Relaxed crystal structures

Ti2Bi (I4/mmm), relaxed in PBEsol:
{"group": "I4/mmm", "cell": {"a": 4.068, "c": 14.32}, "sites": [["Ti", "4c", 0, 0.5, 0], ["Ti", "4e", 0, 0, 0.1524], ["Bi", "4e", 0, 0, 0.353]]}

Ti6TaRh5 (Immm), relaxed in r2SCAN:
{"group": "Immm", "cell": {"a": 4.34, "b": 6.376, "c": 13.016}, "sites": [["Ti", "4g", 0, 0.2504, 0], ["Ti", "8l", 0, 0.2507, 0.333], ["Ta", "2b", 0, 0.5, 0.5], ["Rh", "2c", 0.5, 0.5, 0], ["Rh", "4i", 0, 0, 0.1712], ["Rh", "4j", 0.5, 0, 0.3341]]}

Ti6TaRh5 (P4/mmm), relaxed in r2SCAN:
{"group": "P4/mmm", "cell": {"a": 3.136, "c": 18.508}, "sites": [["Ta", "1a", 0, 0, 0], ["Ti", "2h", 0.5, 0.5, 0.0921], ["Rh", "2g", 0, 0, 0.178], ["Ti", "2h", 0.5, 0.5, 0.2572], ["Rh", "2g", 0, 0, 0.3383], ["Ti", "2h", 0.5, 0.5, 0.4197], ["Rh", "1b", 0, 0, 0.5]]}

Ti6TaRh5 (Pmmm), no spin, relaxed in r2SCAN:
{"group": "Pmmm", "cell": {"a": 3.266, "b": 3.015, "c": 18.458}, "sites": [["Ta", "1a", 0, 0, 0], ["Ti", "2t", 0.5, 0.5, 0.0915], ["Rh", "2q", 0, 0, 0.1775], ["Ti", "2t", 0.5, 0.5, 0.2563], ["Rh", "2q", 0, 0, 0.3383], ["Ti", "2t", 0.5, 0.5, 0.4192], ["Rh", "1c", 0, 0, 0.5]]}
